Relaxed structures from a DFT study of an O vacancy near the interface of amorphous Al2O3 on amorphous InGaZnO4

They can include metastable forms and reference structures, such as a clean host or a free molecule. Learned potentials proposed many of the starting structures, and made any amorphous part.

A periodic cell (Al52Ga20In20O157Zn20), relaxed in r2SCAN:
269
Lattice="11 0 0 0 11 0 0 0 25.6374" pbc="T T T"
Ga 8.378 3.782 0.155
O 7.662 9.492 0.28
O 0.395 9.89 0.324
In 2.572 3.864 0.503
O 5.707 7.13 0.64
Zn 3.597 0.486 0.746
In 9.476 9.038 1.028
Ga 5.726 5.218 1.064
O 9.011 5.277 1.083
In 10.967 6.112 1.128
In 3.572 7.3 1.071
O 1.439 7.66 1.138
Zn 7.946 0.914 1.2
O 5.789 3.174 1.155
O 3.87 5.255 1.377
O 9.057 2.623 1.525
Zn 10.971 2.892 1.658
O 0.363 0.995 1.762
O 3.064 2.199 1.771
Zn 1.728 9.586 1.896
O 4.933 0.184 2.188
O 0.907 4.462 2.163
Ga 5.403 1.929 2.401
O 8.843 10.589 2.422
O 9.62 7.479 2.518
O 6.389 5.533 2.849
Zn 8.423 5.756 2.91
Ga 10.42 0.259 3.131
O 7.14 1.561 3.074
O 4.223 7.636 3.064
Zn 8.626 2.76 3.475
O 0.354 9.661 3.475
In 3.939 9.821 3.467
Ga 2.75 1.951 3.566
O 1.034 6.67 3.707
O 4.571 2.608 3.936
Zn 4.968 4.634 3.915
Ga 10.697 7.912 3.948
Ga 1.308 4.833 3.958
In 7.326 10.765 4.15
O 9.201 4.402 4.21
In 5.991 7.319 4.249
O 1.463 2.978 4.32
Zn 2.853 7.035 4.305
O 5.842 9.395 4.363
O 9.957 1.425 4.477
O 2.755 0.446 4.621
O 3.179 5.098 4.573
O 7.88 6.886 4.997
Zn 1.424 10.008 5.097
O 2.866 8.742 5.183
O 6.232 4.133 5.403
O 8.687 10.016 5.517
Ga 5.58 2.425 5.569
Zn 0.033 2.963 5.662
O 10.615 8.106 5.746
O 6.648 0.989 5.83
O 0.79 4.921 5.897
In 8.222 4.964 5.944
O 5.016 6.792 6.098
In 9.699 0.543 6.489
In 2.709 4.105 6.458
O 4.077 2.375 6.627
In 8.632 8.193 6.613
Zn 2.719 0.902 6.775
Zn 0.265 6.553 6.759
O 0.704 10.72 6.754
In 3.877 8.291 6.948
O 9.649 2.641 7.019
O 1.444 2.521 7.15
O 4.171 10.417 7.248
Zn 5.611 5.451 7.422
O 9.366 6.27 7.37
O 1.685 7.691 7.648
In 6.343 10.849 7.6
O 7.347 4.461 7.788
O 6.974 8.811 7.761
Ga 0.761 9.307 7.957
O 8.381 0.422 8.144
O 3.971 4.534 8.053
In 8.037 2.581 8.517
O 6.032 1.885 8.595
Ga 4.344 2.707 8.573
O 10.052 9.036 8.642
In 0.214 3.049 8.791
Zn 8.491 5.53 9.023
O 4.156 8.368 9.037
O 3.297 1.171 9.097
Ga 3.851 10.283 9.155
O 5.887 6.156 9.289
O 1.931 9.787 9.354
O 10.897 1.126 9.538
O 9.405 3.829 9.63
Zn 2.236 7.64 9.607
In 6.27 8.197 9.661
O 5.681 10.41 9.771
O 1.676 3.893 9.998
In 9.312 10.937 10.005
Zn 1.623 0.566 10.075
O 8.284 7.078 10.224
Ga 9.955 7.902 10.164
O 4.525 3.424 10.382
Ga 4.67 5.295 10.356
O 0.465 6.937 10.397
Zn 6.079 1.262 10.528
O 8.03 1.536 10.574
O 3.188 6.431 10.77
Ga 2.866 3.011 11.199
O 9.739 9.382 11.313
In 1.198 5.335 11.597
O 2.17 1.4 11.69
In 9.182 2.856 11.726
O 3.389 9.363 11.837
O 5.43 5.937 12.023
Zn 7.515 6.291 11.971
Ga 4.224 7.522 11.983
O 5.901 8.501 11.955
O 5.221 1.229 12.23
O 10.953 3.688 12.253
O 8.124 4.551 12.395
Zn 4.994 10.339 12.398
O 2.847 4.254 12.524
O 10.118 1.074 12.75
Ga 0.94 1.267 13.037
Ga 9.807 8.951 13.112
O 8.312 7.761 13.216
Ga 2.297 9.127 13.329
Zn 4.355 4.906 13.448
O 0.559 8.284 13.416
O 3.273 7.36 13.522
O 0.613 5.615 13.648
Ga 5.942 2.047 13.674
O 7.798 2.196 13.749
Ga 6.704 8.455 13.767
O 1.539 10.761 13.915
O 5.883 3.85 14.018
Al 0.075 3.998 14.046
Al 7.765 4.074 14.057
O 6.266 10.209 14.064
O 1.016 2.525 14.332
Al 0.678 6.991 14.649
O 9.515 9.953 14.603
In 9.329 1.09 14.783
O 9.457 3.808 14.842
O 7.494 5.596 15.04
O 3.14 9.254 15.107
O 5.766 7.63 15.229
Al 3.674 7.53 15.335
O 5.344 1.467 15.37
O 4.158 5.716 15.357
O 10.237 7.252 15.611
Al 1.97 10.457 15.651
Al 6.212 10.949 15.67
O 3.102 3.419 15.835
Al 5.86 5.714 15.838
O 2.003 6.794 15.753
Al 1.435 2.532 16.084
O 0.696 4.277 16.104
Al 2.479 5.067 16.094
Al 8.675 6.505 16.055
Al 9.867 8.992 16.064
O 7.854 0.329 16.224
O 2.278 1.011 16.32
Al 4.632 2.782 16.409
O 8.225 8.264 16.37
O 0.5 9.685 16.391
O 10.563 1.884 16.465
Al 9.86 3.588 16.673
O 5.784 4.121 16.783
O 5.567 9.775 16.806
Al 6.552 8.245 16.943
O 8.964 5.157 17.196
O 8.111 2.817 17.255
O 4.002 7.69 17.305
O 6.687 6.418 17.374
Al 7.321 4.333 17.634
O 2.772 10.182 17.724
Al 7.945 1.16 17.784
O 4.336 1.945 17.922
O 2.564 5.231 17.866
Al 4.235 9.334 17.873
O 1.576 2.591 18.078
Al 1.025 9.603 18.104
Al 2.676 1.067 18.156
Al 2.779 6.896 18.344
O 10.354 3.522 18.513
Al 1.198 4.32 18.648
O 1.415 7.961 18.565
O 10.235 9.113 18.592
O 6.53 0.545 18.663
Al 10.931 1.806 18.68
O 6.795 8.529 18.726
O 9.365 0.828 18.78
O 0.914 0.223 18.865
O 0.16 5.756 18.919
Al 9.499 5.054 19.245
Al 7.254 6.812 19.152
O 7.508 4.772 19.339
Al 10.743 7.453 19.292
O 8.991 6.848 19.351
Al 5.159 1.532 19.464
O 4.611 9.378 19.662
Al 9.536 10.32 19.688
Al 6.44 9.995 19.813
O 3.409 0.901 19.901
O 3.506 6.775 19.957
O 1.939 4.254 20.344
O 6.018 2.855 20.412
O 6.002 6.431 20.363
O 0.502 1.929 20.486
O 8.049 10.178 20.541
Al 1.028 0.218 20.765
Al 6.194 4.67 20.794
Al 4.889 7.79 20.77
O 5.655 0.402 20.916
O 2.122 9.778 20.874
O 9.812 4.687 20.968
O 0.17 7.502 21.012
Al 3.811 10.491 20.981
Al 2.995 5.498 21.059
O 10.495 10.399 21.125
Al 1.373 3.018 21.492
O 6.239 8.815 21.499
O 4.421 4.595 21.623
Al 6.607 1.76 21.766
Al 0.103 5.796 21.826
Al 1.726 8.18 21.791
O 3.666 8.261 22.041
O 1.881 6.298 22.164
Al 7.654 9.601 22.161
O 8.287 2.309 22.261
O 7.23 4.863 22.311
Al 8.91 4.17 22.424
O 2.76 2.443 22.508
O 1.075 0.464 22.599
O 0.532 4.01 22.644
O 3.954 10.922 22.782
Al 4.179 3.41 22.919
Al 10.683 10.221 22.902
O 9.123 9.064 22.995
O 7.133 0.118 23.106
O 5.669 2.466 23.107
O 9.834 5.993 23.063
O 0.851 8.859 23.308
Al 2.564 0.85 23.362
O 5.057 6.432 23.583
Al 6.618 5.775 23.724
Al 4.228 7.93 23.664
Al 8.497 1.34 23.767
Al 9.311 7.464 23.782
Al 5.424 10.837 23.827
O 9.997 0.447 24.216
O 9.376 3.669 24.181
O 7.619 7.167 24.242
Al 0.151 3.915 24.323
O 5.446 9.126 24.287
O 4.07 3.526 24.675
O 2.922 8.085 24.827
O 2.217 0.516 25.036
Al 5.702 2.619 25.016
Al 1.116 8.398 25.044
O 5.091 0.912 25.15
O 6.72 4.593 25.098
O 7.551 1.955 25.16
O 1.058 5.122 25.213
O 10.345 7.653 25.222
O 0.62 2.548 25.348
Al 6.632 8.254 25.298
Al 0.492 0.714 25.545

A periodic cell (Al52Ga20In20O157Zn20, charge +2), relaxed in r2SCAN:
269
Lattice="11 0 0 0 11 0 0 0 25.6374" pbc="T T T"
Ga 8.42 3.745 0.11
O 7.696 9.562 0.3
O 0.414 10.069 0.337
In 2.565 3.93 0.404
Zn 3.626 0.631 0.585
O 5.822 7.139 0.684
O 9.212 5.187 1.05
In 3.686 7.329 1.01
Ga 5.751 5.196 1.073
In 9.501 9.102 1.095
Zn 7.879 0.818 1.164
O 5.818 3.13 1.176
In 0.123 6.245 1.26
O 1.641 8.01 1.277
O 3.899 5.292 1.361
O 8.983 2.56 1.514
O 3.131 2.285 1.612
Zn 10.846 3.037 1.578
O 0.438 1.134 1.791
O 4.801 0.069 2.041
Zn 1.492 9.869 2.018
O 0.948 4.454 2.182
Ga 5.372 1.825 2.361
O 9.644 7.445 2.523
O 8.898 10.62 2.46
Zn 8.481 5.665 2.815
O 6.405 5.51 2.873
O 4.267 7.812 3.006
Ga 10.434 0.399 3.14
O 7.066 1.424 3.071
Ga 2.631 1.855 3.299
Zn 8.494 2.728 3.438
O 0.206 9.675 3.535
O 2.466 10.991 3.527
O 1.071 6.675 3.63
In 4.304 9.847 3.652
O 4.461 2.365 3.908
Zn 4.962 4.511 3.908
Ga 1.337 4.789 3.943
Ga 10.688 7.87 3.984
O 9.131 4.351 4.172
Zn 2.911 7.057 4.225
In 6.095 7.274 4.217
O 6.183 9.362 4.343
O 1.568 2.847 4.368
In 7.65 10.832 4.368
O 9.834 1.471 4.474
O 3.186 5.089 4.498
Zn 1.464 9.945 5.031
O 7.949 6.882 5.053
O 3.014 8.8 5.139
O 6.193 3.937 5.332
Ga 5.482 2.256 5.555
Zn 10.9 2.834 5.586
O 0.731 4.798 5.777
O 10.717 8.03 5.773
O 8.886 10.082 5.836
O 6.584 0.869 5.9
In 8.18 4.924 5.912
O 5.047 6.735 6.023
In 2.651 3.887 6.294
O 3.942 2.143 6.572
Zn 0.284 6.41 6.733
In 8.714 8.15 6.718
O 0.934 10.623 6.751
In 3.946 8.204 6.969
In 9.887 0.423 7.081
O 1.317 2.457 7.15
O 9.59 2.544 7.097
Zn 2.563 0.813 7.19
O 4.172 10.307 7.33
Zn 5.547 5.394 7.421
O 9.405 6.154 7.354
O 1.812 7.518 7.576
O 7.301 4.441 7.744
In 6.345 10.775 7.711
O 6.945 8.721 7.777
O 3.909 4.41 7.87
Ga 0.856 9.102 7.868
O 10.124 8.85 8.446
O 8.295 0.353 8.463
In 7.942 2.567 8.538
Ga 4.274 2.667 8.522
O 5.945 1.851 8.569
In 0.145 3.055 8.789
Zn 8.454 5.514 8.993
O 3.228 1.106 9.097
O 4.169 8.247 9.083
O 10.828 0.96 9.221
O 5.849 6.058 9.297
O 1.914 9.674 9.333
Ga 3.831 10.142 9.251
O 9.362 3.834 9.639
Zn 2.236 7.489 9.583
In 6.281 8.117 9.683
O 5.621 10.379 9.863
Zn 1.514 0.459 10.013
O 1.604 3.871 10.002
Ga 9.952 7.91 10.077
O 8.27 7.07 10.194
O 4.447 3.381 10.336
In 9.274 0.206 10.449
Ga 4.678 5.239 10.437
O 0.439 6.896 10.356
Zn 5.94 1.317 10.53
O 7.847 1.762 10.651
O 3.162 6.345 10.814
Ga 2.797 2.974 11.179
O 9.723 9.35 11.251
O 2.056 1.359 11.588
In 1.163 5.312 11.616
In 9.098 3.034 11.73
O 3.395 9.345 11.79
Zn 7.499 6.38 12.003
Ga 4.206 7.489 11.994
O 5.901 8.441 11.987
O 5.402 5.897 12.069
O 10.061 1 12.336
O 5.156 1.219 12.263
O 10.939 3.638 12.304
Zn 5.017 10.311 12.361
O 8.113 4.672 12.482
O 2.798 4.163 12.556
Ga 0.826 1.228 12.927
Ga 9.804 8.963 13.068
O 8.303 7.811 13.239
Ga 2.283 9.134 13.285
O 0.54 8.286 13.372
Zn 4.315 4.835 13.48
O 3.232 7.375 13.515
O 0.544 5.609 13.629
Ga 5.961 2.009 13.677
O 7.835 2.2 13.725
Ga 6.688 8.47 13.815
O 1.48 10.759 13.843
O 5.876 3.81 14.024
Al 0.02 3.993 14.108
Al 7.717 4.107 14.106
O 6.264 10.23 14.077
O 0.674 2.321 14.371
O 9.535 10.055 14.526
Al 0.647 6.999 14.611
In 9.333 1.176 14.852
O 9.387 3.805 14.898
O 7.444 5.631 15.068
O 3.081 9.272 15.084
O 4.125 5.722 15.344
Al 3.623 7.547 15.331
O 5.732 7.651 15.257
O 5.356 1.483 15.386
O 10.2 7.297 15.556
Al 1.899 10.472 15.596
O 1.96 6.792 15.724
Al 6.21 10.965 15.693
O 3.054 3.402 15.771
Al 5.817 5.764 15.875
O 0.67 4.262 15.98
Al 8.655 6.541 16.045
Al 9.831 9.041 15.981
Al 1.371 2.516 16.087
Al 2.441 5.064 16.062
O 7.859 0.36 16.248
O 2.219 1.005 16.303
O 8.2 8.315 16.333
Al 4.606 2.805 16.393
O 0.443 9.718 16.388
O 10.513 1.92 16.594
Al 9.797 3.626 16.733
O 5.747 4.16 16.805
O 5.55 9.793 16.822
Al 6.545 8.277 16.964
O 8.958 5.215 17.204
O 8.078 2.867 17.29
O 3.959 7.708 17.28
O 6.681 6.447 17.407
Al 7.297 4.397 17.656
O 2.738 10.195 17.739
Al 7.927 1.2 17.814
O 2.494 5.245 17.831
O 4.293 1.96 17.901
Al 4.201 9.35 17.868
Al 2.639 1.072 18.146
O 1.555 2.624 18.057
Al 0.989 9.621 18.107
Al 2.749 6.905 18.33
O 10.345 3.588 18.558
O 1.388 7.97 18.568
O 6.509 0.572 18.671
Al 10.904 1.842 18.668
Al 1.212 4.327 18.724
O 6.816 8.562 18.736
O 10.242 9.147 18.669
O 9.334 0.881 18.828
O 0.891 0.259 18.863
O 0.194 5.764 19.115
Al 7.274 6.855 19.176
Al 9.502 5.088 19.347
Al 5.119 1.552 19.442
O 7.531 4.791 19.373
O 9.005 6.873 19.395
Al 10.748 7.495 19.369
O 4.615 9.39 19.654
Al 9.535 10.37 19.719
Al 6.442 10.02 19.82
O 3.39 0.909 19.896
O 3.541 6.782 19.911
O 2.041 4.232 20.345
O 5.993 2.875 20.394
O 6.024 6.456 20.375
O 0.514 1.989 20.485
O 8.048 10.196 20.561
Al 4.901 7.813 20.743
Al 1.032 0.267 20.753
Al 6.19 4.698 20.797
O 5.63 0.407 20.916
O 2.112 9.802 20.887
Al 3.039 5.525 21.037
Al 3.806 10.494 20.976
O 9.764 4.764 21.113
O 0.141 7.564 21.101
O 10.492 10.468 21.154
Al 1.428 3.035 21.513
O 6.255 8.817 21.508
O 4.465 4.653 21.642
Al 6.57 1.753 21.719
Al 1.737 8.22 21.819
Al 0.17 5.83 21.868
O 3.7 8.286 22.03
O 1.945 6.36 22.119
O 8.272 2.224 22.2
Al 7.699 9.56 22.165
O 7.233 4.848 22.327
Al 8.805 3.969 22.361
O 2.838 2.454 22.48
O 1.097 0.528 22.584
O 0.673 4.093 22.651
O 3.966 10.908 22.797
Al 4.229 3.441 22.906
Al 10.721 10.273 22.912
O 9.179 9.068 23.037
O 7.159 0.071 23.11
O 5.709 2.481 23.09
Al 2.596 0.889 23.321
O 10.254 6.057 23.376
O 0.901 8.941 23.362
Al 4.287 7.955 23.642
Al 8.471 1.274 23.735
O 5.142 6.471 23.653
Al 6.697 5.79 23.755
Al 5.461 10.821 23.8
Al 9.474 7.505 23.887
O 9.344 3.741 24.088
O 10.02 0.51 24.204
Al 0.07 4.329 24.263
O 7.751 7.159 24.286
O 5.505 9.126 24.304
O 4.13 3.564 24.661
O 2.985 8.145 24.824
O 2.192 0.661 25.003
Al 5.752 2.644 24.999
O 5.167 0.926 25.111
O 7.576 1.958 25.115
O 6.76 4.594 25.134
Al 1.205 8.569 25.106
O 0.546 2.784 25.319
O 1.154 5.334 25.286
Al 6.712 8.268 25.303
O 10.463 7.772 25.375
Al 0.466 0.915 25.491

A periodic cell (Al52Ga20In20O157Zn20), relaxed in r2SCAN:
269
Lattice="11 0 0 0 11 0 0 0 25.6374" pbc="T T T"
Ga 8.303 3.773 0.31
O 7.583 9.447 0.251
O 0.371 9.939 0.291
In 2.536 3.833 0.491
O 5.684 7.114 0.628
Zn 6.983 0.242 0.694
Zn 3.524 0.446 0.798
In 3.533 7.263 1.011
Ga 5.713 5.228 1.073
O 8.977 5.348 1.095
In 9.457 9.129 1.052
O 5.856 3.208 1.159
In 10.963 6.168 1.198
O 1.445 7.763 1.157
O 3.848 5.236 1.331
O 9.046 2.68 1.608
O 0.37 1.024 1.736
O 3.099 2.144 1.712
Zn 10.937 2.927 1.664
Zn 1.727 9.73 1.831
O 0.929 4.473 2.172
O 5.775 0.292 2.297
O 8.769 10.626 2.438
O 9.64 7.565 2.507
Ga 5.74 2.115 2.566
O 6.36 5.569 2.859
Zn 8.425 5.845 2.954
O 4.193 7.736 2.961
Ga 10.357 0.302 3.074
In 4.08 9.924 3.329
O 0.424 9.743 3.427
Ga 2.822 2.02 3.516
Zn 8.815 2.87 3.523
O 1.006 6.7 3.659
O 7.119 2.074 3.801
O 4.577 2.706 3.901
Ga 10.736 8.012 3.932
Zn 4.963 4.711 3.989
Ga 1.297 4.87 3.98
In 7.293 10.9 4.101
O 9.321 4.561 4.239
Zn 2.83 7.119 4.222
In 5.964 7.372 4.226
O 1.566 3.019 4.348
O 5.855 9.428 4.339
O 2.91 0.444 4.428
O 10.072 1.463 4.473
O 3.171 5.2 4.559
O 7.869 6.923 4.941
Zn 1.535 10.162 5.045
O 2.899 8.811 5.09
O 8.696 10.053 5.431
Ga 5.723 2.438 5.495
O 6.17 4.25 5.515
Zn 0.115 2.938 5.68
O 10.619 8.141 5.728
O 6.582 0.901 5.936
O 0.826 4.93 5.91
In 8.242 5.019 5.937
O 5.026 6.836 6.07
In 2.77 4.101 6.417
In 9.706 0.536 6.453
O 4.159 2.398 6.586
In 8.626 8.241 6.551
Zn 0.257 6.569 6.723
O 0.741 10.746 6.715
Zn 2.793 0.946 6.939
In 3.846 8.309 6.893
O 9.711 2.617 7.022
O 1.506 2.527 7.158
Zn 5.632 5.415 7.349
O 4.131 10.407 7.266
O 9.362 6.324 7.351
O 1.702 7.707 7.597
In 6.336 10.832 7.663
O 7.413 4.438 7.777
O 7.004 8.813 7.765
Ga 0.779 9.323 7.907
O 8.413 0.412 8.136
O 3.986 4.546 8.056
In 8.074 2.562 8.507
O 6.061 1.889 8.641
Ga 4.39 2.721 8.552
O 10.085 9.052 8.624
In 0.24 3.039 8.783
Zn 8.517 5.524 9.007
O 4.165 8.337 9.002
O 3.312 1.173 9.072
O 5.913 6.127 9.236
Ga 3.846 10.239 9.171
O 1.934 9.778 9.339
O 10.928 1.128 9.557
O 9.433 3.821 9.626
Zn 2.237 7.613 9.562
In 6.277 8.158 9.634
O 5.669 10.392 9.786
O 1.686 3.893 9.994
In 9.343 10.923 9.985
Zn 1.647 0.549 10.085
Ga 9.968 7.898 10.128
O 8.299 7.066 10.212
Ga 4.668 5.291 10.292
O 4.527 3.421 10.374
O 0.472 6.919 10.361
Zn 6.098 1.268 10.545
O 8.054 1.512 10.572
O 3.19 6.418 10.741
Ga 2.873 3.011 11.19
O 9.746 9.364 11.295
In 1.194 5.325 11.584
O 2.188 1.394 11.693
In 9.197 2.844 11.706
O 3.382 9.353 11.818
Zn 7.518 6.267 11.948
O 5.894 8.484 11.941
O 5.431 5.922 11.979
Ga 4.221 7.505 11.957
O 5.219 1.216 12.23
O 10.967 3.663 12.246
O 8.129 4.53 12.385
Zn 4.998 10.322 12.372
O 2.835 4.245 12.525
O 10.119 1.063 12.751
Ga 0.942 1.258 13.029
Ga 9.797 8.929 13.09
O 8.302 7.739 13.203
Ga 2.293 9.114 13.315
Zn 4.361 4.899 13.409
O 0.552 8.27 13.406
O 3.274 7.348 13.501
O 0.59 5.602 13.632
Ga 5.929 2.034 13.679
O 7.783 2.176 13.755
Ga 6.691 8.431 13.75
O 1.533 10.745 13.908
O 5.876 3.841 14.006
Al 0.071 3.98 14.037
Al 7.761 4.052 14.044
O 6.251 10.183 14.056
O 1.006 2.506 14.334
Al 0.663 6.974 14.635
O 9.495 9.932 14.58
In 9.316 1.07 14.773
O 9.452 3.787 14.833
O 7.484 5.569 15.033
O 3.118 9.227 15.105
O 5.753 7.602 15.217
O 4.14 5.692 15.341
Al 3.659 7.503 15.319
O 5.328 1.445 15.372
O 10.22 7.232 15.596
Al 1.949 10.434 15.647
O 1.987 6.77 15.737
Al 6.196 10.923 15.66
O 3.086 3.395 15.842
Al 5.843 5.679 15.817
Al 8.661 6.483 16.044
Al 9.842 8.971 16.036
Al 1.421 2.513 16.083
O 0.68 4.259 16.098
Al 2.466 5.045 16.085
O 7.839 0.302 16.217
O 2.259 0.989 16.319
Al 4.611 2.752 16.416
O 8.207 8.24 16.364
O 0.47 9.664 16.386
O 10.55 1.865 16.473
Al 9.845 3.571 16.661
O 5.763 4.092 16.774
O 5.545 9.747 16.795
Al 6.529 8.214 16.929
O 8.094 2.796 17.237
O 8.948 5.139 17.192
O 3.975 7.66 17.294
O 6.667 6.384 17.363
Al 7.302 4.311 17.618
O 2.741 10.156 17.718
Al 7.917 1.14 17.773
O 4.314 1.925 17.936
O 2.536 5.21 17.86
Al 4.205 9.306 17.851
O 1.554 2.575 18.075
Al 0.993 9.58 18.1
Al 2.648 1.047 18.156
Al 2.751 6.873 18.339
O 10.331 3.509 18.507
Al 1.171 4.303 18.643
O 1.389 7.941 18.576
O 10.211 9.094 18.608
O 6.505 0.524 18.656
Al 10.9 1.787 18.652
O 6.761 8.495 18.715
O 9.335 0.81 18.77
O 0.883 0.205 18.852
O 0.135 5.742 18.918
Al 7.22 6.78 19.143
Al 9.473 5.038 19.226
O 7.485 4.725 19.332
O 8.956 6.824 19.343
Al 10.709 7.436 19.297
Al 5.136 1.503 19.479
O 4.57 9.337 19.64
Al 9.495 10.306 19.684
Al 6.401 9.961 19.796
O 3.353 0.884 19.902
O 3.478 6.735 19.953
O 5.968 6.377 20.348
O 1.897 4.241 20.352
O 0.458 1.919 20.47
O 6.01 2.787 20.471
O 8.005 10.167 20.533
Al 0.99 0.206 20.742
Al 4.864 7.755 20.742
Al 6.175 4.612 20.785
O 5.582 0.337 20.889
O 2.076 9.758 20.868
O 9.781 4.705 20.965
O 0.116 7.477 21.03
Al 3.773 10.463 20.958
Al 2.97 5.47 21.064
O 10.454 10.389 21.119
Al 1.32 3.002 21.489
O 6.22 8.756 21.475
O 4.399 4.563 21.639
Al 6.61 1.633 21.833
Al 0.076 5.779 21.83
Al 1.68 8.172 21.786
O 3.634 8.243 22.014
O 1.851 6.282 22.165
Al 7.604 9.598 22.157
O 8.28 2.319 22.272
O 7.207 4.843 22.305
Al 8.88 4.164 22.397
O 2.716 2.448 22.502
O 1.025 0.471 22.57
O 0.469 3.985 22.653
O 3.883 10.913 22.777
Al 4.163 3.361 22.921
Al 10.632 10.245 22.899
O 6.991 0.08 23.027
O 9.082 9.075 23.018
O 5.618 2.37 23.141
O 9.828 5.93 23.135
Al 2.503 0.858 23.332
O 0.801 8.867 23.3
O 5.037 6.419 23.601
Al 4.179 7.902 23.633
Al 6.598 5.749 23.711
Al 9.306 7.459 23.791
Al 5.357 10.809 23.771
Al 8.721 1.711 23.898
O 10.026 0.53 24.233
O 9.33 3.53 24.22
O 7.602 7.151 24.207
Al 0.108 3.992 24.343
O 5.386 9.101 24.271
O 4.062 3.449 24.691
O 2.87 8.059 24.787
O 2.196 0.573 25.009
Al 5.703 2.589 25.028
Al 1.075 8.425 25.039
O 6.72 4.592 25.09
O 7.497 1.915 25.182
O 1.018 5.193 25.236
O 10.305 7.697 25.25
Al 6.573 8.188 25.23
O 5.157 0.771 25.263
O 0.633 2.623 25.352
Al 0.475 0.772 25.532
